Relaxed structures from a DFT study of F at the Σ11 (113)[1-10] symmetric tilt grain boundary in fcc Rh

They can include metastable forms and reference structures, such as a clean host or a free molecule. Learned potentials proposed many of the starting structures, and made any amorphous part.

A periodic cell (FRh168), relaxed in r2SCAN with the first 21 atoms held:
169
Lattice="9.4061 4.4566 0 0 8.9132 0 0 0 27.7499" pbc="T T T"
Rh 1.344 3.24 0
Rh 4.031 3.24 0
Rh 6.719 3.24 0
Rh 0 7.696 0
Rh 2.687 7.696 0
Rh 5.375 7.696 0
Rh 8.062 7.696 0
Rh 0 1.211 1.266
Rh 1.344 5.667 1.266
Rh 4.031 5.668 1.266
Rh 6.719 5.668 1.266
Rh 2.687 10.124 1.266
Rh 5.375 10.124 1.266
Rh 8.062 10.124 1.266
Rh 0 1.211 26.484
Rh 1.344 5.667 26.484
Rh 4.031 5.668 26.484
Rh 6.719 5.668 26.484
Rh 2.687 10.124 26.484
Rh 5.375 10.124 26.484
Rh 8.062 10.124 26.484
Rh 2.685 3.65 2.321
Rh 5.372 3.651 2.319
Rh 1.342 8.107 2.321
Rh 4.029 8.107 2.319
Rh 6.717 8.107 2.319
Rh 9.405 8.107 2.32
Rh 8.062 12.564 2.318
Rh 1.343 1.631 3.499
Rh 0 6.088 3.499
Rh 2.686 6.088 3.5
Rh 5.373 6.088 3.498
Rh 8.061 6.088 3.498
Rh 4.03 10.545 3.498
Rh 6.719 10.545 3.498
Rh 1.342 4.056 4.635
Rh 4.03 4.056 4.634
Rh 6.718 4.055 4.63
Rh 2.686 8.513 4.634
Rh 5.374 8.514 4.633
Rh 8.059 8.512 4.633
Rh 9.404 12.969 4.634
Rh 2.686 2.033 5.775
Rh 1.341 6.49 5.778
Rh 4.027 6.491 5.778
Rh 6.71 6.488 5.769
Rh 9.401 6.489 5.774
Rh 5.376 10.946 5.773
Rh 8.061 10.946 5.776
Rh 0 4.467 6.92
Rh 2.686 4.467 6.917
Rh 5.372 4.467 6.921
Rh 8.06 4.468 6.918
Rh 1.343 8.921 6.917
Rh 4.03 8.923 6.92
Rh 6.718 8.924 6.92
Rh 1.341 2.438 8.056
Rh 4.035 2.439 8.055
Rh -0.001 6.898 8.067
Rh 2.686 6.898 8.066
Rh 5.375 6.901 8.063
Rh 8.054 6.899 8.052
Rh 6.722 11.359 8.062
Rh 1.339 4.869 9.204
Rh 4.035 4.874 9.201
Rh 6.72 4.883 9.208
Rh 9.402 4.871 9.199
Rh 2.688 9.325 9.198
Rh 5.376 9.335 9.207
Rh 8.061 9.336 9.207
Rh 2.704 2.833 10.317
Rh 5.39 2.846 10.331
Rh 1.335 7.293 10.348
Rh 4.039 7.31 10.346
Rh 6.712 7.317 10.338
Rh 9.382 7.291 10.317
Rh 8.058 11.768 10.343
Rh 1.337 0.786 11.494
Rh 0.012 5.275 11.545
Rh 2.704 5.302 11.457
Rh 5.374 5.289 11.53
Rh 8.046 5.303 11.526
Rh 4.039 9.741 11.525
Rh 6.725 9.747 11.533
Rh 1.285 3.117 12.457
Rh 4.096 3.228 12.562
Rh 6.712 3.276 12.598
Rh 2.707 7.742 12.581
Rh 5.391 7.738 12.597
Rh 8.051 7.73 12.6
Rh 9.355 12.218 12.582
F 2.266 4.261 13.877
Rh 6.717 5.697 13.873
Rh 9.377 5.679 13.873
Rh 4.111 5.79 13.873
Rh 1.223 6.015 13.872
Rh 2.681 10.145 13.873
Rh 5.38 10.14 13.873
Rh 8.039 10.157 13.873
Rh 8.05 7.73 15.149
Rh 4.096 3.226 15.188
Rh 6.711 3.276 15.152
Rh 2.706 7.74 15.17
Rh 5.39 7.737 15.153
Rh 9.355 12.216 15.167
Rh 1.283 3.114 15.293
Rh 0.013 5.275 16.202
Rh 5.374 5.29 16.218
Rh 8.047 5.303 16.222
Rh 4.039 9.741 16.223
Rh 6.725 9.748 16.216
Rh 1.337 0.785 16.255
Rh 2.704 5.302 16.293
Rh 2.704 2.833 17.431
Rh 5.391 2.846 17.418
Rh 1.336 7.293 17.401
Rh 4.039 7.31 17.403
Rh 6.712 7.317 17.41
Rh 9.381 7.29 17.433
Rh 8.058 11.767 17.406
Rh 1.339 4.866 18.545
Rh 4.035 4.872 18.549
Rh 6.72 4.881 18.541
Rh 5.376 9.333 18.542
Rh 8.061 9.334 18.542
Rh 9.402 4.869 18.551
Rh 2.688 9.323 18.552
Rh 1.341 2.438 19.693
Rh 4.035 2.439 19.694
Rh -0.001 6.898 19.683
Rh 2.686 6.898 19.683
Rh 5.375 6.901 19.686
Rh 8.054 6.899 19.697
Rh 6.722 11.359 19.688
Rh 0 4.466 20.83
Rh 2.686 4.466 20.832
Rh 5.372 4.467 20.828
Rh 8.06 4.468 20.831
Rh 1.343 8.921 20.833
Rh 4.03 8.923 20.83
Rh 6.718 8.924 20.829
Rh 2.686 2.031 21.974
Rh 1.341 6.489 21.971
Rh 4.027 6.49 21.972
Rh 6.71 6.486 21.981
Rh 9.401 6.488 21.975
Rh 5.376 10.945 21.977
Rh 8.061 10.945 21.974
Rh 1.342 4.057 23.115
Rh 4.03 4.057 23.115
Rh 6.717 4.056 23.119
Rh 2.686 8.514 23.115
Rh 5.374 8.514 23.116
Rh 8.059 8.513 23.116
Rh 9.404 12.97 23.115
Rh 1.343 1.631 24.251
Rh 0 6.087 24.251
Rh 2.686 6.088 24.251
Rh 5.372 6.088 24.252
Rh 8.061 6.087 24.253
Rh 4.029 10.544 24.252
Rh 6.718 10.545 24.253
Rh 2.685 3.649 25.43
Rh 5.372 3.649 25.431
Rh 1.342 8.106 25.43
Rh 4.029 8.106 25.431
Rh 6.717 8.106 25.432
Rh 9.404 8.106 25.43
Rh 8.061 12.562 25.433

A slab (FRh168), relaxed in r2SCAN with the first 21 atoms held:
169
Lattice="9.4061 4.4566 0 0 8.9132 0 0 0 39.15" pbc="T T F"
Rh 1.341 5.662 18.885
Rh 4.028 5.662 18.885
Rh 6.716 5.662 18.885
Rh 9.403 5.662 18.885
Rh 2.685 10.119 18.885
Rh 5.372 10.119 18.885
Rh 8.059 10.119 18.885
Rh 1.341 3.236 20.149
Rh 4.028 3.236 20.149
Rh 6.716 3.236 20.149
Rh 2.685 7.693 20.149
Rh 5.372 7.693 20.149
Rh 8.059 7.693 20.149
Rh 9.403 12.149 20.149
Rh 1.341 5.663 21.413
Rh 4.028 5.664 21.413
Rh 6.716 5.664 21.413
Rh 9.403 5.664 21.413
Rh 2.685 10.12 21.413
Rh 5.372 10.12 21.413
Rh 8.059 10.12 21.413
F 2.684 5.643 4.863
Rh 1.308 5.693 6.428
Rh 4.059 5.692 6.428
Rh 6.722 5.697 6.474
Rh 9.396 5.697 6.475
Rh 2.684 10.163 6.471
Rh 5.376 10.154 6.475
Rh 8.05 10.153 6.475
Rh 6.717 3.252 7.447
Rh 8.058 7.708 7.448
Rh 1.335 3.252 7.464
Rh 4.034 3.252 7.465
Rh 2.685 7.724 7.477
Rh 5.372 7.708 7.455
Rh 9.404 12.165 7.455
Rh 1.341 0.797 8.642
Rh 2.684 5.248 8.649
Rh 8.054 5.245 8.645
Rh 0.014 5.256 8.614
Rh 5.354 5.256 8.616
Rh 4.026 9.71 8.643
Rh 6.72 9.701 8.645
Rh 2.684 2.835 9.783
Rh 5.378 2.841 9.78
Rh 1.338 7.293 9.779
Rh 4.029 7.293 9.779
Rh 6.714 7.285 9.782
Rh 9.396 7.298 9.781
Rh 8.059 11.742 9.782
Rh 1.336 4.867 10.905
Rh 4.033 4.867 10.905
Rh 6.727 4.862 10.929
Rh 9.404 4.865 10.913
Rh 2.684 9.322 10.915
Rh 5.371 9.322 10.914
Rh 8.048 9.319 10.929
Rh 1.339 2.435 12.053
Rh 4.027 2.435 12.053
Rh 2.683 6.89 12.052
Rh 5.372 6.889 12.054
Rh 8.06 6.889 12.053
Rh 6.713 11.346 12.053
Rh 9.401 11.345 12.053
Rh -0.001 4.459 13.216
Rh 2.683 4.458 13.213
Rh 5.367 4.459 13.216
Rh 8.059 4.456 13.221
Rh 1.341 8.915 13.218
Rh 4.025 8.915 13.218
Rh 6.713 8.913 13.221
Rh 2.683 2.027 14.352
Rh 1.34 6.482 14.351
Rh 4.026 6.482 14.351
Rh 6.714 6.48 14.355
Rh 9.402 6.484 14.353
Rh 5.37 10.941 14.353
Rh 8.058 10.937 14.355
Rh 1.34 4.049 15.504
Rh 4.027 4.049 15.504
Rh 6.715 4.047 15.507
Rh 2.684 8.505 15.504
Rh 5.373 8.505 15.5
Rh 8.059 8.504 15.508
Rh 9.4 12.962 15.501
Rh 1.34 1.623 16.642
Rh 2.684 6.08 16.643
Rh 5.371 6.081 16.642
Rh 8.058 6.08 16.644
Rh 4.028 10.536 16.642
Rh 6.715 10.536 16.644
Rh 9.402 10.537 16.642
Rh 2.684 3.643 17.822
Rh 5.371 3.644 17.822
Rh 1.34 8.101 17.822
Rh 4.027 8.101 17.822
Rh 6.714 8.1 17.822
Rh 9.403 8.1 17.822
Rh 8.059 12.557 17.822
Rh 2.683 3.645 22.473
Rh 5.371 3.645 22.472
Rh 1.34 8.102 22.473
Rh 4.026 8.102 22.473
Rh 6.714 8.102 22.473
Rh 9.402 8.102 22.473
Rh 8.058 12.559 22.473
Rh 1.34 1.626 23.655
Rh 2.683 6.082 23.655
Rh 5.371 6.083 23.655
Rh 8.059 6.082 23.655
Rh 4.028 10.539 23.655
Rh 6.715 10.539 23.655
Rh 9.402 10.539 23.655
Rh 1.34 4.052 24.797
Rh 4.027 4.052 24.797
Rh 6.715 4.052 24.797
Rh 2.683 8.509 24.797
Rh 5.371 8.509 24.797
Rh 8.058 8.509 24.797
Rh 9.402 12.966 24.797
Rh 2.683 2.028 25.935
Rh 1.339 6.485 25.935
Rh 4.027 6.485 25.935
Rh 6.714 6.485 25.935
Rh 9.402 6.485 25.935
Rh 5.37 10.941 25.935
Rh 8.058 10.941 25.935
Rh 2.683 4.46 27.096
Rh 5.371 4.46 27.096
Rh 8.058 4.46 27.096
Rh 1.34 8.917 27.096
Rh 4.027 8.917 27.096
Rh 6.715 8.917 27.096
Rh 9.402 8.917 27.096
Rh 1.34 2.436 28.24
Rh 4.028 2.436 28.24
Rh 2.684 6.892 28.24
Rh 5.372 6.892 28.24
Rh 8.059 6.892 28.24
Rh 6.715 11.349 28.24
Rh 9.403 11.349 28.24
Rh 1.34 4.864 29.37
Rh 4.028 4.864 29.371
Rh 6.715 4.864 29.37
Rh 9.402 4.864 29.37
Rh 2.684 9.32 29.371
Rh 5.371 9.32 29.371
Rh 8.059 9.32 29.37
Rh 2.684 2.819 30.504
Rh 5.371 2.819 30.504
Rh 1.34 7.276 30.504
Rh 4.027 7.276 30.504
Rh 6.715 7.276 30.504
Rh 9.402 7.276 30.504
Rh 8.059 11.732 30.504
Rh 1.341 0.826 31.708
Rh 2.685 5.283 31.708
Rh 5.372 5.283 31.709
Rh 8.06 5.283 31.708
Rh 4.029 9.739 31.708
Rh 6.716 9.739 31.708
Rh 9.403 9.739 31.708
Rh 1.339 3.272 32.672
Rh 4.027 3.272 32.672
Rh 6.714 3.272 32.672
Rh 2.683 7.729 32.672
Rh 5.371 7.729 32.672
Rh 8.058 7.729 32.672
Rh 9.402 12.186 32.672

A slab (FRh168), relaxed in r2SCAN with the first 21 atoms held:
169
Lattice="9.4061 4.4566 0 0 8.9132 0 0 0 39.15" pbc="T T F"
Rh 1.341 5.662 18.885
Rh 4.028 5.662 18.885
Rh 6.716 5.662 18.885
Rh 9.403 5.662 18.885
Rh 2.685 10.119 18.885
Rh 5.372 10.119 18.885
Rh 8.059 10.119 18.885
Rh 1.341 3.236 20.149
Rh 4.028 3.236 20.149
Rh 6.716 3.236 20.149
Rh 2.685 7.693 20.149
Rh 5.372 7.693 20.149
Rh 8.059 7.693 20.149
Rh 9.403 12.149 20.149
Rh 1.341 5.663 21.413
Rh 4.028 5.664 21.413
Rh 6.716 5.664 21.413
Rh 9.403 5.664 21.413
Rh 2.685 10.12 21.413
Rh 5.372 10.12 21.413
Rh 8.059 10.12 21.413
F 4.027 10.091 4.861
Rh 2.651 10.148 6.426
Rh 5.403 10.147 6.426
Rh 1.333 5.696 6.473
Rh 4.027 5.705 6.469
Rh 6.72 5.696 6.473
Rh 9.394 5.696 6.473
Rh 8.066 10.153 6.472
Rh 8.061 7.708 7.445
Rh 9.402 12.164 7.446
Rh 1.342 3.251 7.452
Rh 4.029 3.267 7.475
Rh 6.716 3.251 7.453
Rh 2.678 7.707 7.462
Rh 5.378 7.707 7.463
Rh 1.358 0.799 8.612
Rh 8.064 5.244 8.644
Rh 2.685 5.253 8.641
Rh 5.37 5.253 8.642
Rh 4.028 9.704 8.647
Rh 6.697 9.711 8.615
Rh 9.397 9.701 8.644
Rh 2.682 2.835 9.777
Rh 5.373 2.836 9.778
Rh 1.333 7.297 9.779
Rh 4.027 7.291 9.782
Rh 6.722 7.297 9.779
Rh 9.403 7.285 9.78
Rh 8.057 11.742 9.78
Rh 1.342 4.865 10.912
Rh 4.028 4.864 10.914
Rh 6.715 4.864 10.912
Rh 9.392 4.861 10.928
Rh 2.68 9.323 10.904
Rh 5.377 9.323 10.904
Rh 8.07 9.318 10.928
Rh 1.338 2.432 12.052
Rh 4.027 2.433 12.05
Rh 2.683 6.891 12.052
Rh 5.371 6.891 12.052
Rh 8.057 6.889 12.052
Rh 6.716 11.345 12.053
Rh 9.404 11.345 12.052
Rh 2.684 4.458 13.217
Rh 5.369 4.458 13.217
Rh 8.057 4.456 13.22
Rh 1.343 8.915 13.215
Rh 4.027 8.914 13.213
Rh 6.711 8.915 13.215
Rh 9.403 8.912 13.22
Rh 2.684 2.025 14.351
Rh 1.34 6.483 14.352
Rh 4.027 6.483 14.352
Rh 6.714 6.484 14.353
Rh 9.402 6.48 14.354
Rh 5.37 10.939 14.351
Rh 8.058 10.937 14.354
Rh 1.338 4.049 15.5
Rh 4.027 4.048 15.503
Rh 6.717 4.048 15.5
Rh 2.684 8.505 15.503
Rh 5.371 8.505 15.503
Rh 8.058 8.504 15.507
Rh 9.402 12.96 15.507
Rh 1.34 1.624 16.642
Rh 2.683 6.08 16.641
Rh 5.371 6.079 16.641
Rh 8.059 6.079 16.643
Rh 4.027 10.537 16.642
Rh 6.714 10.537 16.642
Rh 9.402 10.536 16.643
Rh 2.684 3.644 17.822
Rh 5.371 3.644 17.822
Rh 1.34 8.1 17.822
Rh 4.027 8.1 17.821
Rh 6.714 8.1 17.821
Rh 9.403 8.1 17.822
Rh 8.058 12.557 17.821
Rh 2.684 3.645 22.473
Rh 5.37 3.645 22.473
Rh 1.339 8.102 22.473
Rh 4.027 8.102 22.473
Rh 6.715 8.102 22.473
Rh 9.402 8.102 22.473
Rh 8.058 12.559 22.473
Rh 1.34 1.626 23.655
Rh 2.683 6.082 23.656
Rh 5.371 6.082 23.656
Rh 8.059 6.082 23.656
Rh 4.027 10.539 23.656
Rh 6.715 10.539 23.655
Rh 9.402 10.539 23.655
Rh 1.34 4.052 24.797
Rh 4.027 4.052 24.797
Rh 6.715 4.052 24.798
Rh 2.683 8.509 24.797
Rh 5.371 8.509 24.797
Rh 8.059 8.509 24.797
Rh 9.402 12.965 24.797
Rh 2.683 2.028 25.936
Rh 1.339 6.485 25.936
Rh 4.027 6.485 25.935
Rh 6.714 6.485 25.936
Rh 9.402 6.485 25.936
Rh 5.37 10.941 25.936
Rh 8.058 10.941 25.936
Rh 2.683 4.46 27.097
Rh 5.37 4.46 27.097
Rh 8.058 4.46 27.097
Rh 1.339 8.917 27.097
Rh 4.027 8.917 27.097
Rh 6.714 8.917 27.097
Rh 9.402 8.917 27.097
Rh 1.34 2.435 28.241
Rh 4.028 2.435 28.241
Rh 2.684 6.892 28.241
Rh 5.372 6.892 28.241
Rh 8.059 6.892 28.241
Rh 6.715 11.349 28.241
Rh 9.403 11.349 28.241
Rh 1.34 4.863 29.371
Rh 4.028 4.863 29.371
Rh 6.715 4.863 29.371
Rh 9.402 4.863 29.371
Rh 2.684 9.32 29.371
Rh 5.371 9.32 29.371
Rh 8.059 9.32 29.371
Rh 2.684 2.819 30.505
Rh 5.371 2.819 30.505
Rh 1.34 7.275 30.505
Rh 4.028 7.275 30.505
Rh 6.715 7.275 30.505
Rh 9.402 7.275 30.505
Rh 8.059 11.732 30.505
Rh 1.341 0.826 31.71
Rh 2.685 5.282 31.71
Rh 5.372 5.282 31.71
Rh 8.06 5.282 31.71
Rh 4.029 9.739 31.71
Rh 6.716 9.739 31.71
Rh 9.403 9.739 31.71
Rh 1.339 3.272 32.673
Rh 4.027 3.272 32.673
Rh 6.714 3.272 32.673
Rh 2.683 7.729 32.673
Rh 5.371 7.729 32.673
Rh 8.058 7.729 32.673
Rh 9.402 12.185 32.673

A slab (FRh168), relaxed in r2SCAN with the first 21 atoms held:
169
Lattice="9.4061 4.4566 0 0 8.9132 0 0 0 39.15" pbc="T T F"
Rh 1.341 5.662 18.885
Rh 4.028 5.662 18.885
Rh 6.716 5.662 18.885
Rh 9.403 5.662 18.885
Rh 2.685 10.119 18.885
Rh 5.372 10.119 18.885
Rh 8.059 10.119 18.885
Rh 1.341 3.236 20.149
Rh 4.028 3.236 20.149
Rh 6.716 3.236 20.149
Rh 2.685 7.693 20.149
Rh 5.372 7.693 20.149
Rh 8.059 7.693 20.149
Rh 9.403 12.149 20.149
Rh 1.341 5.663 21.413
Rh 4.028 5.664 21.413
Rh 6.716 5.664 21.413
Rh 9.403 5.664 21.413
Rh 2.685 10.12 21.413
Rh 5.372 10.12 21.413
Rh 8.059 10.12 21.413
F 1.351 4.01 5.37
Rh 1.341 5.776 6.437
Rh 4.052 5.711 6.479
Rh 6.711 5.697 6.483
Rh 9.375 5.658 6.472
Rh 2.713 10.115 6.472
Rh 5.378 10.154 6.482
Rh 8.037 10.166 6.479
Rh 1.342 3.205 7.4
Rh 0.002 7.699 7.445
Rh 2.685 7.699 7.446
Rh 4.046 3.251 7.463
Rh 6.719 3.261 7.452
Rh 5.373 7.718 7.453
Rh 8.045 7.707 7.462
Rh 1.342 0.795 8.637
Rh 2.69 5.25 8.641
Rh 9.4 9.706 8.641
Rh 5.372 5.247 8.652
Rh 8.061 5.255 8.657
Rh 4.031 9.712 8.658
Rh 6.719 9.703 8.652
Rh 0.005 2.842 9.762
Rh 2.678 2.842 9.762
Rh 5.378 2.833 9.79
Rh 1.342 7.293 9.778
Rh 4.026 7.293 9.779
Rh 6.712 7.29 9.79
Rh 8.064 11.749 9.779
Rh 0.001 0.412 10.912
Rh 1.342 4.864 10.909
Rh 4.025 4.862 10.911
Rh 6.718 4.861 10.916
Rh 2.684 9.325 10.912
Rh 5.372 9.318 10.916
Rh 8.065 9.319 10.911
Rh 1.341 2.436 12.047
Rh 4.028 2.433 12.055
Rh 2.683 6.891 12.054
Rh 5.372 6.888 12.052
Rh 8.06 6.89 12.055
Rh 6.717 11.345 12.053
Rh 9.405 11.348 12.054
Rh 2.684 4.458 13.217
Rh 5.369 4.457 13.218
Rh 8.06 4.458 13.217
Rh 1.341 8.916 13.216
Rh 4.027 8.915 13.217
Rh 6.718 8.914 13.218
Rh 9.404 8.915 13.217
Rh 2.683 2.026 14.35
Rh 1.34 6.482 14.352
Rh 4.027 6.483 14.352
Rh 6.714 6.482 14.353
Rh 9.403 6.483 14.35
Rh 5.373 10.938 14.353
Rh 8.059 10.94 14.352
Rh 1.341 4.047 15.505
Rh 4.028 4.049 15.504
Rh 6.716 4.048 15.505
Rh 2.685 8.505 15.504
Rh 5.372 8.504 15.505
Rh 8.06 8.505 15.505
Rh 9.403 12.962 15.505
Rh 1.341 1.623 16.643
Rh 2.684 6.08 16.643
Rh 5.373 6.08 16.641
Rh 8.06 6.08 16.642
Rh 4.027 10.537 16.642
Rh 6.715 10.537 16.641
Rh 9.403 10.536 16.643
Rh 2.684 3.644 17.822
Rh 5.371 3.644 17.822
Rh 1.34 8.1 17.822
Rh 4.028 8.1 17.821
Rh 6.716 8.101 17.822
Rh 9.403 8.1 17.822
Rh 8.059 12.557 17.821
Rh 2.683 3.645 22.473
Rh 5.371 3.645 22.473
Rh 1.34 8.102 22.473
Rh 4.027 8.102 22.473
Rh 6.715 8.102 22.473
Rh 9.402 8.102 22.473
Rh 8.059 12.558 22.473
Rh 1.34 1.626 23.655
Rh 2.683 6.082 23.656
Rh 5.371 6.082 23.655
Rh 8.059 6.082 23.656
Rh 4.027 10.539 23.656
Rh 6.715 10.539 23.655
Rh 9.402 10.539 23.655
Rh 1.34 4.052 24.797
Rh 4.027 4.052 24.797
Rh 6.715 4.052 24.797
Rh 2.684 8.509 24.797
Rh 5.371 8.509 24.797
Rh 8.058 8.509 24.797
Rh 9.402 12.966 24.797
Rh 2.683 2.028 25.936
Rh 1.339 6.485 25.936
Rh 4.027 6.485 25.936
Rh 6.714 6.485 25.936
Rh 9.402 6.485 25.936
Rh 5.37 10.941 25.936
Rh 8.058 10.941 25.936
Rh 2.683 4.46 27.097
Rh 5.371 4.46 27.097
Rh 8.058 4.46 27.097
Rh 1.339 8.917 27.097
Rh 4.027 8.917 27.097
Rh 6.714 8.917 27.097
Rh 9.402 8.917 27.097
Rh 1.34 2.435 28.241
Rh 4.028 2.435 28.241
Rh 2.684 6.892 28.241
Rh 5.372 6.892 28.241
Rh 8.059 6.892 28.241
Rh 6.715 11.349 28.241
Rh 9.403 11.349 28.241
Rh 1.34 4.863 29.372
Rh 4.028 4.863 29.371
Rh 6.715 4.863 29.371
Rh 9.402 4.863 29.372
Rh 2.684 9.32 29.372
Rh 5.371 9.32 29.371
Rh 8.059 9.32 29.371
Rh 2.684 2.819 30.505
Rh 5.371 2.819 30.505
Rh 1.34 7.275 30.505
Rh 4.028 7.275 30.505
Rh 6.715 7.275 30.505
Rh 9.402 7.275 30.505
Rh 8.059 11.732 30.505
Rh 1.341 0.826 31.71
Rh 2.685 5.282 31.71
Rh 5.372 5.282 31.71
Rh 8.06 5.282 31.71
Rh 4.029 9.739 31.71
Rh 6.716 9.739 31.71
Rh 9.403 9.739 31.71
Rh 1.339 3.272 32.673
Rh 4.027 3.272 32.673
Rh 6.714 3.272 32.673
Rh 2.683 7.729 32.673
Rh 5.371 7.728 32.673
Rh 8.058 7.729 32.673
Rh 9.402 12.185 32.673

A slab (FRh167), relaxed in r2SCAN with the first 21 atoms held:
168
Lattice="9.4061 4.4566 0 0 8.9132 0 0 0 39.15" pbc="T T F"
Rh 1.341 5.662 18.885
Rh 4.028 5.662 18.885
Rh 6.716 5.662 18.885
Rh 9.403 5.662 18.885
Rh 2.685 10.119 18.885
Rh 5.372 10.119 18.885
Rh 8.059 10.119 18.885
Rh 1.341 3.236 20.149
Rh 4.028 3.236 20.149
Rh 6.716 3.236 20.149
Rh 2.685 7.693 20.149
Rh 5.372 7.693 20.149
Rh 8.059 7.693 20.149
Rh 9.403 12.149 20.149
Rh 1.341 5.663 21.413
Rh 4.028 5.664 21.413
Rh 6.716 5.664 21.413
Rh 9.403 5.664 21.413
Rh 2.685 10.12 21.413
Rh 5.372 10.12 21.413
Rh 8.059 10.12 21.413
Rh 1.339 5.7 6.478
Rh 4.027 5.7 6.478
Rh 6.714 5.7 6.478
Rh 9.402 5.7 6.478
Rh 2.683 10.157 6.478
Rh 5.371 10.157 6.478
Rh 8.058 10.157 6.478
Rh 1.341 3.255 7.441
Rh 4.028 3.255 7.441
Rh 6.716 3.255 7.441
Rh 2.685 7.711 7.442
Rh 5.372 7.711 7.441
Rh 8.059 7.711 7.441
Rh 9.403 12.168 7.441
Rh 1.34 0.79 8.647
Rh 2.684 5.247 8.647
Rh 5.371 5.247 8.647
Rh 8.059 5.247 8.647
Rh 4.027 9.704 8.647
Rh 6.715 9.704 8.647
Rh 9.403 9.704 8.647
Rh 2.684 2.835 9.776
Rh 5.371 2.835 9.776
Rh 1.34 7.292 9.777
Rh 4.027 7.292 9.777
Rh 6.715 7.292 9.776
Rh 9.402 7.292 9.777
Rh 8.059 11.748 9.777
Rh 1.341 4.864 10.913
Rh 4.028 4.864 10.913
Rh 6.716 4.864 10.912
Rh 9.403 4.864 10.913
Rh 2.685 9.321 10.913
Rh 5.372 9.321 10.913
Rh 8.059 9.321 10.913
Rh 1.34 2.433 12.052
Rh 4.027 2.433 12.052
Rh 2.683 6.889 12.052
Rh 5.371 6.889 12.052
Rh 8.058 6.889 12.052
Rh 6.715 11.346 12.052
Rh 9.402 11.346 12.052
Rh 2.683 4.458 13.217
Rh 5.371 4.457 13.217
Rh 8.058 4.458 13.217
Rh 1.339 8.914 13.217
Rh 4.027 8.914 13.217
Rh 6.714 8.914 13.217
Rh 9.402 8.914 13.217
Rh 2.683 2.026 14.351
Rh 1.339 6.482 14.351
Rh 4.027 6.482 14.351
Rh 6.714 6.482 14.351
Rh 9.402 6.482 14.351
Rh 5.37 10.939 14.351
Rh 8.058 10.939 14.351
Rh 1.34 4.048 15.504
Rh 4.027 4.048 15.504
Rh 6.715 4.048 15.504
Rh 2.684 8.505 15.504
Rh 5.371 8.504 15.504
Rh 8.059 8.505 15.504
Rh 9.402 12.961 15.504
Rh 1.34 1.623 16.642
Rh 2.684 6.08 16.642
Rh 5.371 6.079 16.643
Rh 8.059 6.08 16.642
Rh 4.027 10.536 16.642
Rh 6.715 10.536 16.642
Rh 9.402 10.537 16.642
Rh 2.683 3.644 17.821
Rh 5.371 3.643 17.821
Rh 1.34 8.101 17.82
Rh 4.028 8.1 17.821
Rh 6.715 8.1 17.821
Rh 9.402 8.101 17.821
Rh 8.059 12.557 17.821
Rh 2.683 3.646 22.473
Rh 5.369 3.645 22.473
Rh 1.34 8.1 22.471
Rh 4.03 8.102 22.476
Rh 6.716 8.102 22.474
Rh 9.402 8.102 22.473
Rh 8.056 12.558 22.476
Rh 1.34 1.626 23.654
Rh 2.684 6.081 23.655
Rh 5.375 6.081 23.658
Rh 8.061 6.083 23.656
Rh 4.026 10.54 23.657
Rh 6.712 10.538 23.658
Rh 9.402 10.538 23.655
Rh 6.715 4.05 24.79
Rh 1.34 4.051 24.802
Rh 4.026 4.053 24.799
Rh 2.684 8.507 24.794
Rh 5.37 8.507 24.79
Rh 8.061 8.51 24.799
Rh 9.403 12.964 24.794
Rh -0.001 2.028 25.938
Rh 2.68 2.028 25.939
Rh 1.34 6.484 25.934
Rh 4.028 6.481 25.932
Rh 6.721 6.485 25.946
Rh 5.364 10.941 25.947
Rh 8.057 10.938 25.931
Rh 2.687 4.461 27.103
Rh 5.378 4.458 27.09
Rh 8.062 4.457 27.092
Rh 1.34 8.916 27.094
Rh 4.024 8.914 27.092
Rh 6.708 8.915 27.09
Rh 9.399 8.918 27.103
Rh 1.34 2.439 28.248
Rh 4.032 2.438 28.234
Rh 0.001 6.888 28.236
Rh 2.68 6.888 28.236
Rh 5.365 6.886 28.241
Rh 8.055 6.894 28.233
Rh 6.722 11.342 28.242
Rh 1.341 4.86 29.385
Rh 4.013 4.862 29.397
Rh 6.715 4.851 29.357
Rh 9.403 4.874 29.362
Rh 2.683 9.33 29.362
Rh 5.372 9.308 29.358
Rh 8.074 9.318 29.397
Rh 0.029 2.833 30.544
Rh 2.652 2.832 30.544
Rh 5.359 2.816 30.496
Rh 1.34 7.271 30.525
Rh 4.016 7.279 30.491
Rh 6.729 7.272 30.497
Rh 8.071 11.735 30.491
Rh 1.34 0.806 31.634
Rh 2.751 5.255 31.702
Rh 5.397 5.286 31.695
Rh 8.067 5.293 31.68
Rh 6.693 9.743 31.695
Rh 9.336 9.711 31.703
Rh 4.021 9.751 31.679
Rh 4.111 3.247 32.667
Rh 6.736 3.272 32.66
Rh 5.349 7.729 32.659
Rh 7.973 7.701 32.667
Rh 2.712 7.762 32.674
Rh 9.375 12.217 32.675
F 1.341 4.908 33.245
